Relaxed structures: Fddd SrN6(001) on F-43m InP(100)

2 cells of SrN6(001) on 4 of InP(100), with [100] along [001]; the film is strained by +1.8% and −3.6% in the plane and +2.3% along its normal. The learned potential PET-MAD placed the film on the substrate, for up to three pairs of terminations. DFT then relaxed up to 6 Å on each side of the interface, with the rest of the substrate held and the rest of the film rigid, and the same atoms of each slab alone.

The interface (32 In, 84 N, 32 P and 14 Sr atoms), relaxed in r2SCAN+rVV10:
162
Lattice="4.162 4.162 0 -8.3241 8.3241 0 0 0 60.48" pbc="T T F"
P 0.004 6.188 7.686
P -4.158 10.35 7.686
In -1.606 6.25 9.508
In 1.603 6.253 9.519
In -5.768 10.412 9.508
In -2.56 10.415 9.519
P -2.086 4.17 10.92
P 2.081 4.167 10.916
P -6.248 8.332 10.92
P -2.081 8.329 10.916
In -0.003 0.025 12.415
In -0.002 4.137 12.411
In -4.165 4.187 12.415
In -4.164 8.3 12.411
P 0 2.081 13.88
P -4.162 6.243 13.88
P 0 6.243 13.88
P -4.162 10.405 13.88
In -2.081 2.081 15.351
In 2.081 2.081 15.351
In -6.243 6.243 15.351
In -2.081 6.243 15.351
P -2.081 4.162 16.823
P 2.081 4.162 16.823
P -6.243 8.324 16.823
P -2.081 8.324 16.823
In 0 0 18.294
In -4.162 4.162 18.294
In 0 4.162 18.294
In -4.162 8.324 18.294
P 0 2.081 19.765
P -4.162 6.243 19.765
P 0 6.243 19.765
P -4.162 10.405 19.765
In -2.081 2.081 21.237
In 2.081 2.081 21.237
In -6.243 6.243 21.237
In -2.081 6.243 21.237
P -2.081 4.162 22.709
P 2.081 4.162 22.709
P -6.243 8.324 22.709
P -2.081 8.324 22.709
In 0 0 24.18
In -4.162 4.162 24.18
In 0 4.162 24.18
In -4.162 8.324 24.18
P 0 2.081 25.651
P -4.162 6.243 25.651
P 0 6.243 25.651
P -4.162 10.405 25.651
In -2.086 2.153 27.101
In -2.081 6.278 27.132
In -6.215 10.36 27.11
In -2.106 10.36 27.161
P 2.119 4.18 28.492
P -2.201 4.204 28.592
P -6.224 8.305 28.651
P -2.041 8.304 28.713
In -0.007 4.26 29.843
In -0.045 0.442 29.976
In -4.135 7.633 30.003
In 0.025 8.273 30.372
N 0.197 6.152 31.047
N 1.47 5.917 31.354
N -4.156 11.177 31.461
P -0.199 2.402 31.6
N -1.93 2.754 31.568
N -4.924 10.294 31.662
P -4.055 6.103 31.914
N -5.625 9.396 31.865
Sr -1.031 5.153 33.183
Sr -6.636 7.436 33.412
N -2.938 3.036 34.642
N 1.219 6.03 34.554
N -4.749 10.678 34.63
N -2.939 4.205 34.704
N -1.736 7.186 34.686
N -1.749 8.355 34.744
N 0.408 0.982 34.798
N 0.302 2.151 34.812
N 0.191 3.316 34.829
N -4.717 9.515 34.767
N -1.768 9.522 34.822
N -4.682 8.351 34.869
Sr 2.391 4.222 36.126
Sr -3.778 6.235 36.167
N -1.734 4.629 37.546
N 0.148 6.021 37.541
N -6.095 8.102 37.541
N -3.815 10.872 37.546
N -0.796 5.329 37.575
N -7.039 7.41 37.575
N -0.684 1.488 37.934
N 0.254 2.195 37.893
N 1.191 2.896 37.935
N -2.766 7.731 37.934
N -1.827 8.438 37.893
N -0.89 9.139 37.935
Sr -2.872 3.246 39.295
Sr -4.953 9.489 39.295
N 2.208 3.115 40.727
N -0.93 4.147 40.723
N 2.328 4.278 40.711
N -4.035 5.196 40.727
N -0.788 5.321 40.726
N 2.468 5.443 40.714
N -3.915 6.359 40.711
N -0.645 6.493 40.717
N -7.031 7.402 40.726
N -3.775 7.524 40.714
N -6.888 8.574 40.717
N -3.011 10.39 40.723
Sr 0.251 2.196 42.128
Sr -1.83 8.439 42.128
N -2.877 3.248 43.515
N -1.933 3.94 43.481
N 0.347 6.71 43.487
N -5.896 8.791 43.487
N -4.958 9.491 43.515
N -4.014 10.183 43.481
N 2.335 4.276 43.833
N -3.908 6.357 43.833
N 1.397 3.569 43.874
N 3.272 4.977 43.875
N -4.847 5.65 43.874
N -2.971 7.058 43.875
Sr -0.791 5.327 45.236
Sr -7.034 7.408 45.236
N 0.127 1.034 46.667
N 0.247 2.197 46.651
N -2.869 3.24 46.666
N 0.387 3.362 46.654
N -2.726 4.412 46.657
N 1.151 6.228 46.663
N -1.954 7.277 46.667
N -5.092 8.309 46.663
N -1.834 8.44 46.651
N -4.95 9.483 46.666
N -1.694 9.605 46.654
N -4.807 10.655 46.657
Sr 2.332 4.278 48.144
Sr -3.911 6.359 48.144
N -1.959 5.326 49.613
N -0.79 5.32 49.599
N 0.379 5.315 49.617
N -7.033 7.401 49.599
N -5.864 7.396 49.617
N -4.04 11.569 49.613
N -0.914 2.14 49.686
N 0.252 2.199 49.712
N 1.419 2.258 49.699
N -2.995 8.383 49.686
N -1.829 8.442 49.712
N -0.662 8.501 49.699
Sr -2.864 3.239 51.033
Sr -4.945 9.482 51.033
N -1.462 4.372 52.727
N -0.777 5.317 52.729
N -0.093 6.263 52.738
N -7.02 7.398 52.729
N -6.336 8.345 52.738
N -3.543 10.615 52.727

The strained slab of Fddd SrN6(001) alone (84 N and 14 Sr atoms), relaxed in r2SCAN+rVV10:
98
Lattice="4.162 4.162 0 -8.3241 8.3241 0 0 0 34.56" pbc="T T F"
N -2.727 3.124 6.744
N -1.739 3.75 6.734
N 0.447 6.66 6.743
N -5.801 8.746 6.743
N -4.814 9.374 6.743
N -3.828 10.004 6.731
Sr -0.658 5.21 8.384
Sr -6.901 7.292 8.384
N 0.354 0.916 9.798
N 0.379 2.086 9.781
N -2.743 3.122 9.812
N 0.405 3.256 9.788
N -2.805 4.291 9.784
N 1.478 6.115 9.815
N -1.727 7.159 9.798
N -4.765 8.196 9.814
N -1.702 8.329 9.78
N -4.824 9.366 9.812
N -1.676 9.499 9.787
N -4.886 10.534 9.784
Sr 2.465 4.159 11.26
Sr -3.778 6.24 11.26
N -1.737 4.642 12.674
N -0.799 5.341 12.702
N 0.145 6.033 12.668
N -7.042 7.422 12.702
N -6.098 8.114 12.668
N -3.818 10.885 12.674
N 0.251 2.207 13.02
N -1.83 8.45 13.02
N -0.688 1.501 13.062
N 1.188 2.908 13.063
N -2.769 7.744 13.062
N -0.893 9.151 13.063
Sr -2.875 3.259 14.423
Sr -4.956 9.502 14.423
N 2.325 4.291 15.838
N 2.465 5.455 15.841
N -3.918 6.372 15.838
N -0.649 6.506 15.844
N -3.778 7.536 15.841
N -6.892 8.587 15.844
N 2.204 3.127 15.854
N -0.933 4.159 15.85
N -4.039 5.208 15.854
N -0.791 5.334 15.853
N -7.034 7.415 15.853
N -3.014 10.402 15.85
Sr 0.248 2.208 17.256
Sr -1.833 8.451 17.256
N -2.88 3.26 18.642
N -1.936 3.952 18.608
N 0.344 6.723 18.614
N -5.899 8.804 18.614
N -4.961 9.503 18.642
N -4.017 10.195 18.608
N 1.393 3.582 19.002
N 2.332 4.288 18.96
N 3.269 4.989 19.003
N -4.85 5.663 19.002
N -3.911 6.369 18.96
N -2.974 7.07 19.003
Sr -0.794 5.34 20.363
Sr -7.037 7.421 20.363
N 0.124 1.046 21.795
N 0.244 2.209 21.778
N -2.872 3.253 21.793
N 0.384 3.374 21.781
N -2.729 4.425 21.784
N 1.148 6.24 21.791
N -1.958 7.289 21.795
N -5.095 8.321 21.791
N -1.837 8.453 21.778
N -4.953 9.496 21.793
N -1.697 9.617 21.781
N -4.811 10.668 21.784
Sr 2.328 4.29 23.272
Sr -3.915 6.371 23.272
N -1.963 5.338 24.741
N -0.793 5.332 24.727
N 0.376 5.327 24.744
N -7.036 7.413 24.727
N -5.867 7.408 24.744
N -4.044 11.582 24.741
N -0.917 2.153 24.814
N 0.249 2.211 24.84
N 1.415 2.27 24.826
N -2.998 8.396 24.814
N -1.832 8.454 24.84
N -0.665 8.513 24.826
Sr -2.867 3.251 26.16
Sr -4.948 9.494 26.16
N -1.465 4.384 27.854
N -0.78 5.329 27.857
N -0.096 6.276 27.865
N -7.023 7.41 27.857
N -6.339 8.357 27.865
N -3.546 10.627 27.854

The interface (32 In, 84 N, 32 P and 14 Sr atoms), relaxed in r2SCAN+rVV10:
162
Lattice="4.162 4.162 0 -8.3241 8.3241 0 0 0 60.48" pbc="T T F"
P 0.004 6.188 7.525
P -4.158 10.35 7.525
In -1.606 6.25 9.347
In -5.768 10.412 9.347
In 1.603 6.253 9.358
In -2.56 10.415 9.358
P -2.086 4.17 10.759
P 2.081 4.167 10.755
P -6.248 8.332 10.759
P -2.081 8.329 10.755
In -0.002 4.137 12.25
In -4.164 8.3 12.25
In -0.003 0.025 12.254
In -4.165 4.187 12.254
P 0 2.081 13.718
P -4.162 6.243 13.718
P 0 6.243 13.718
P -4.162 10.405 13.718
In -2.081 2.081 15.19
In 2.081 2.081 15.19
In -6.243 6.243 15.19
In -2.081 6.243 15.19
P -2.081 4.162 16.661
P 2.081 4.162 16.661
P -6.243 8.324 16.661
P -2.081 8.324 16.661
In 0 0 18.133
In -4.162 4.162 18.133
In 0 4.162 18.133
In -4.162 8.324 18.133
P 0 2.081 19.604
P -4.162 6.243 19.604
P 0 6.243 19.604
P -4.162 10.405 19.604
In -2.081 2.081 21.076
In 2.081 2.081 21.076
In -6.243 6.243 21.076
In -2.081 6.243 21.076
P -2.081 4.162 22.547
P 2.081 4.162 22.547
P -6.243 8.324 22.547
P -2.081 8.324 22.547
In 0 0 24.019
In -4.162 4.162 24.019
In 0 4.162 24.019
In -4.162 8.324 24.019
P 0 2.081 25.49
P -4.162 6.243 25.49
P 0 6.243 25.49
P -4.162 10.405 25.49
In 2.082 6.228 26.914
In -2.082 6.288 26.94
In -6.207 10.398 27.008
In -2.111 10.389 26.999
P -2.143 4.168 28.341
P 2.149 4.222 28.439
P -6.267 8.299 28.518
P -2.199 8.287 28.504
In -0.056 4.068 29.723
In -4.198 4.257 29.839
In 0.008 0.578 29.963
In -4.268 7.758 30.022
N -0.011 6.248 30.707
P 0.57 2.463 31.446
P -4.3 5.891 31.673
N 0.661 6.062 31.686
N -3.881 9.295 31.795
N -4.036 10.457 31.828
N -4.186 11.614 31.887
N 1.287 5.819 32.612
Sr -2.561 7.622 33.495
Sr -0.635 1.162 33.784
N -3.463 5.512 35.047
N -0.642 6.535 34.981
N -6.858 8.496 35.028
N -5.688 8.526 35
N -4.518 8.559 34.997
N -1.642 9.626 35.029
N 2.685 3.196 35.118
N 0.348 3.319 35.062
N 1.515 3.257 35.104
N -4.633 5.486 35.057
N 0.511 6.498 35.187
N 1.66 6.437 35.4
Sr -1.549 4.46 36.519
Sr -3.589 10.609 36.52
N 0.079 2.378 37.923
N 2.849 4.659 37.928
N -3.394 6.739 37.928
N -2.002 8.621 37.923
N -0.613 1.434 37.957
N -2.694 7.677 37.957
N -3.046 3.421 38.318
N -0.292 5.708 38.316
N 0.415 6.646 38.275
N -6.535 7.789 38.316
N -5.828 8.727 38.275
N -5.127 9.665 38.318
Sr 1.466 3.52 39.678
Sr -4.777 5.601 39.678
N -0.621 1.442 41.108
N 0.551 1.585 41.099
N -2.827 4.438 41.109
N -1.664 4.558 41.093
N -0.499 4.699 41.096
N 2.367 5.462 41.105
N -6.742 6.78 41.096
N -3.876 7.543 41.105
N -2.702 7.685 41.108
N -1.53 7.828 41.099
N -4.908 10.681 41.109
N -3.745 10.801 41.093
Sr 0.416 6.643 42.51
Sr -5.827 8.724 42.51
N 0.768 2.578 43.869
N 1.468 3.515 43.897
N 2.16 4.459 43.863
N -4.775 5.596 43.897
N -4.083 6.54 43.863
N -1.313 8.82 43.869
N -1.666 4.565 44.215
N -3.747 10.808 44.215
N -2.373 3.627 44.256
N -0.965 5.502 44.258
N -7.208 7.584 44.258
N -4.454 9.87 44.256
Sr -0.615 1.439 45.618
Sr -2.696 7.682 45.618
N -2.58 2.618 47.036
N 0.286 3.381 47.045
N 1.46 3.523 47.048
N 2.632 3.666 47.039
N -4.783 5.604 47.048
N -3.611 5.747 47.039
N -0.746 6.519 47.049
N 0.417 6.639 47.033
N -6.989 8.6 47.049
N -5.826 8.72 47.033
N -4.661 8.861 47.036
N -1.795 9.624 47.045
Sr -1.663 4.559 48.535
Sr -3.744 10.802 48.535
N -0.619 1.434 49.974
N -0.57 2.602 49.991
N 3.496 4.428 50.001
N 0.415 5.468 50.023
N -2.747 6.509 50.001
N 0.422 6.638 50.048
N -5.829 7.549 50.023
N -2.7 7.677 49.974
N 0.429 7.807 50.033
N -5.821 8.719 50.048
N -2.651 8.845 49.991
N -5.814 9.888 50.033
Sr 1.458 3.518 51.464
Sr -4.785 5.599 51.464
N -0.57 4.147 52.873
N -1.667 4.556 52.872
N -2.766 4.963 52.887
N -2.651 10.39 52.873
N -3.748 10.799 52.872
N -4.847 11.206 52.887

The strained slab of Fddd SrN6(001) alone (84 N and 14 Sr atoms), relaxed in r2SCAN+rVV10:
98
Lattice="4.162 4.162 0 -8.3241 8.3241 0 0 0 34.56" pbc="T T F"
N -1.209 3.328 6.997
N -1.574 4.441 7
N -1.94 5.553 6.988
N -3.286 9.573 7.002
N -3.655 10.684 7.001
N -4.025 11.795 6.985
Sr -0.51 1.324 8.345
Sr -2.59 7.566 8.347
N 0.412 3.418 9.784
N 1.583 3.401 9.812
N 2.754 3.385 9.802
N -4.659 5.482 9.814
N -3.489 5.466 9.803
N 0.54 6.527 9.845
N -0.631 6.578 9.846
N -5.704 8.607 9.844
N -6.874 8.659 9.843
N -1.668 9.661 9.788
N 1.711 6.473 9.867
N -4.533 8.553 9.868
Sr -1.53 4.446 11.25
Sr -3.612 10.69 11.25
N -0.483 1.326 12.699
N 0.209 2.27 12.665
N 2.979 4.551 12.671
N -3.264 6.632 12.671
N -2.564 7.569 12.699
N -1.872 8.513 12.665
N 0.545 6.538 13.017
N -5.698 8.619 13.017
N -2.916 3.314 13.06
N -0.162 5.6 13.058
N -6.405 7.681 13.058
N -4.997 9.557 13.06
Sr 1.596 3.413 14.42
Sr -4.647 5.494 14.42
N -0.491 1.335 15.85
N 0.681 1.477 15.841
N -1.534 4.45 15.835
N -0.369 4.591 15.838
N 2.497 5.354 15.847
N -6.612 6.672 15.838
N -3.746 7.436 15.847
N -2.572 7.578 15.85
N -1.4 7.72 15.841
N -3.615 10.693 15.835
N -2.697 4.33 15.851
N -4.779 10.573 15.851
Sr 0.546 6.535 17.252
Sr -5.697 8.616 17.252
N 0.898 2.47 18.611
N 1.598 3.407 18.639
N 2.29 4.351 18.605
N -4.645 5.488 18.639
N -3.953 6.432 18.605
N -1.183 8.713 18.611
N -2.243 3.519 18.998
N -1.536 4.457 18.957
N -0.835 5.395 19
N -7.078 7.476 19
N -4.324 9.762 18.998
N -3.617 10.7 18.957
Sr -0.485 1.331 20.36
Sr -2.566 7.575 20.36
N -2.45 2.51 21.778
N 0.416 3.273 21.787
N 1.59 3.416 21.79
N 2.762 3.558 21.781
N -4.653 5.497 21.79
N -3.481 5.639 21.781
N -0.616 6.411 21.791
N 0.547 6.531 21.775
N -6.859 8.492 21.791
N -5.696 8.612 21.775
N -4.531 8.753 21.778
N -1.665 9.517 21.787
Sr -1.533 4.452 23.277
Sr -3.614 10.695 23.277
N -0.489 1.326 24.716
N -0.441 2.494 24.733
N 3.626 4.32 24.743
N -2.617 6.401 24.743
N -2.57 7.569 24.716
N -2.522 8.737 24.733
N 0.544 5.361 24.765
N 0.552 6.53 24.791
N -5.699 7.441 24.765
N 0.558 7.699 24.776
N -5.692 8.611 24.791
N -5.685 9.78 24.776
Sr 1.588 3.41 26.206
Sr -4.655 5.491 26.206
N -0.44 4.039 27.616
N -1.538 4.448 27.614
N -2.636 4.855 27.629
N -2.521 10.282 27.616
N -3.619 10.691 27.614
N -4.717 11.098 27.629

The interface (32 In, 84 N, 32 P and 14 Sr atoms), relaxed in r2SCAN+rVV10:
162
Lattice="4.162 4.162 0 -8.3241 8.3241 0 0 0 57.6" pbc="T T F"
In -0.001 0.005 7.036
In -4.163 4.167 7.036
P 0.001 2.387 7.243
P 0.001 5.946 7.241
P -4.161 6.549 7.243
P -4.161 10.108 7.241
In -2.08 6.242 8.796
In 2.078 6.243 8.797
In -6.242 10.404 8.796
In -2.084 10.405 8.797
P -2.088 4.161 10.284
P 2.088 4.16 10.285
P -6.25 8.323 10.284
P -2.074 8.322 10.285
In 0 0 11.748
In -4.162 4.162 11.748
In 0 4.162 11.748
In -4.162 8.324 11.748
P 0 2.081 13.219
P -4.162 6.243 13.219
P 0 6.243 13.219
P -4.162 10.405 13.219
In -2.081 2.081 14.691
In 2.081 2.081 14.691
In -6.243 6.243 14.691
In -2.081 6.243 14.691
P -2.081 4.162 16.162
P 2.081 4.162 16.162
P -6.243 8.324 16.162
P -2.081 8.324 16.162
In 0 0 17.634
In -4.162 4.162 17.634
In 0 4.162 17.634
In -4.162 8.324 17.634
P 0 2.081 19.105
P -4.162 6.243 19.105
P 0 6.243 19.105
P -4.162 10.405 19.105
In -2.081 2.081 20.577
In 2.081 2.081 20.577
In -6.243 6.243 20.577
In -2.081 6.243 20.577
P -2.081 4.162 22.048
P 2.081 4.162 22.048
P -6.243 8.324 22.048
P -2.081 8.324 22.048
In 0 0 23.52
In -4.162 4.162 23.52
In 0 4.162 23.52
In -4.162 8.324 23.52
P -0.033 2.094 24.999
P 0.024 6.234 24.984
P -4.19 6.252 24.984
P -4.133 10.392 24.999
In 2.079 2.081 26.431
In -2.083 6.243 26.406
In 2.062 6.231 26.532
In -6.229 6.254 26.532
P 2.368 4.111 28.021
P -2.402 4.261 28.004
P -1.767 8.225 28.004
P -6.536 8.373 28.02
In -0.014 4.087 28.418
In -4.155 8.397 28.418
N -0.212 2.45 30.094
N -3.962 10.03 30.099
N -1.374 2.281 30.279
N -2.8 10.201 30.276
N -5.817 6.159 30.368
N 1.642 6.323 30.375
Sr -0.015 8.314 30.976
Sr 2.07 2.07 31.287
N -2.063 5.06 32.322
N -2.098 6.232 32.332
N -2.134 7.405 32.314
N 1.028 4.088 32.708
N -5.228 8.375 32.71
N -0.027 1.158 32.768
N 4.147 4.15 32.789
N -4.167 11.304 32.779
N 0.922 5.25 32.855
N -5.123 7.213 32.859
N -5.003 6.058 33.012
N 0.798 6.406 33.01
Sr -1.115 3.17 34.119
Sr -3.084 9.285 34.12
N 1.101 1.393 35.531
N -3.26 4.865 35.525
N -0.98 7.636 35.531
N -5.341 11.108 35.525
N 2.039 2.092 35.559
N -0.042 8.335 35.559
N 0.069 4.495 35.919
N 1.008 5.201 35.877
N 1.945 5.902 35.92
N -6.174 6.576 35.919
N -5.235 7.282 35.877
N -4.298 7.983 35.92
Sr 4.125 4.172 37.28
Sr -2.118 6.253 37.28
N -1.201 1.959 38.712
N 2.047 2.085 38.71
N -1.08 3.123 38.695
N 2.189 3.257 38.702
N -0.94 4.287 38.698
N -4.054 5.338 38.702
N -0.176 7.153 38.708
N -3.282 8.202 38.712
N -0.034 8.328 38.71
N -6.419 9.234 38.708
N -3.161 9.366 38.695
N -3.021 10.53 38.698
Sr 1.005 5.202 40.113
Sr -5.239 7.283 40.113
N 3.182 3.474 41.471
N 4.12 4.173 41.499
N -3.061 5.555 41.471
N -2.123 6.254 41.499
N -1.179 6.946 41.465
N -7.422 9.027 41.465
N -1.073 3.12 41.818
N -3.154 9.363 41.818
N -2.012 2.414 41.859
N -0.136 3.821 41.86
N -4.093 8.657 41.859
N -2.217 10.064 41.86
Sr 2.044 2.091 43.22
Sr -0.037 8.334 43.22
N 0.108 1.176 44.642
N -2.257 5.072 44.648
N 1.001 5.204 44.635
N 1.141 6.368 44.638
N -5.242 7.285 44.635
N -1.973 7.419 44.642
N -5.102 8.449 44.638
N -4.338 11.315 44.648
N 0.88 4.04 44.652
N 4.128 4.166 44.65
N -5.363 6.121 44.652
N -2.115 6.247 44.65
Sr -1.079 3.123 46.137
Sr -3.16 9.367 46.137
N 0.87 2.039 47.603
N 2.038 2.086 47.577
N -3.037 4.216 47.594
N -0.17 5.201 47.626
N 2.168 5.215 47.636
N -6.413 7.282 47.626
N -4.075 7.296 47.636
N -1.211 8.283 47.603
N -0.042 8.329 47.577
N -5.118 10.459 47.594
N 0.999 5.208 47.651
N -5.244 7.289 47.651
Sr 4.122 4.163 49.067
Sr -2.121 6.244 49.067
N -0.676 2.021 50.489
N -1.083 3.119 50.474
N -1.492 4.216 50.476
N -2.757 8.264 50.489
N -3.164 9.362 50.474
N -3.573 10.459 50.476
